Relaxed structures: Lu3NiGa2Al3

In Lu3NiGa2Al3, every Al atom was replaced by Mg, Zn, Ge or In. Each began in the structure of Lu3NiGa2Al3, and the atoms and the lattice relaxed within its symmetry.

Lu3NiGa2Mg3 (P-62m), relaxed in PBEsol (VASP):
{"group": "P-62m", "cell": {"a": 7.12, "c": 4.116}, "sites": [["Ga", "2d", "1/3", "2/3", 0.5], ["Lu", "3f", 0, 0.4079, 0], ["Mg", "3g", 0, 0.7605, 0.5], ["Ni", "1a", 0, 0, 0]]}

Lu3NiGa2Zn3 (P-62m), relaxed in PBEsol (VASP):
{"group": "P-62m", "cell": {"a": 6.684, "c": 4.104}, "sites": [["Ga", "2d", "1/3", "2/3", 0.5], ["Lu", "3f", 0, 0.4052, 0], ["Ni", "1a", 0, 0, 0], ["Zn", "3g", 0, 0.7693, 0.5]]}

Lu3NiGa2Ge3 (P-62m), relaxed in PBEsol (VASP):
{"group": "P-62m", "cell": {"a": 6.827, "c": 4.002}, "sites": [["Ga", "2d", "1/3", "2/3", 0.5], ["Ge", "3g", 0, 0.7559, 0.5], ["Lu", "3f", 0, 0.3907, 0], ["Ni", "1a", 0, 0, 0]]}

Lu3NiGa2In3 (P-62m), relaxed in PBEsol (VASP):
{"group": "P-62m", "cell": {"a": 7.023, "c": 4.205}, "sites": [["Ga", "2d", "1/3", "2/3", 0.5], ["In", "3g", 0, 0.7553, 0.5], ["Lu", "3f", 0, 0.4085, 0], ["Ni", "1a", 0, 0, 0]]}

Lu3NiGa2In3 (P-62m), held on the lattice of Lu3NiGa2Al3, relaxed in r2SCAN (VASP):
{"group": "P-62m", "cell": {"a": 6.755, "c": 4.163}, "sites": [["Ga", "2d", "1/3", "2/3", 0.5], ["In", "3g", 0, 0.7548, 0.5], ["Lu", "3f", 0, 0.4116, 0], ["Ni", "1a", 0, 0, 0]]}

Lu3NiGa2In3 (P-62m), held on the lattice of Lu3NiGa2Al3, relaxed in PBEsol (VASP):
{"group": "P-62m", "cell": {"a": 6.723, "c": 4.131}, "sites": [["Ga", "2d", "1/3", "2/3", 0.5], ["In", "3g", 0, 0.7547, 0.5], ["Lu", "3f", 0, 0.4113, 0], ["Ni", "1a", 0, 0, 0]]}
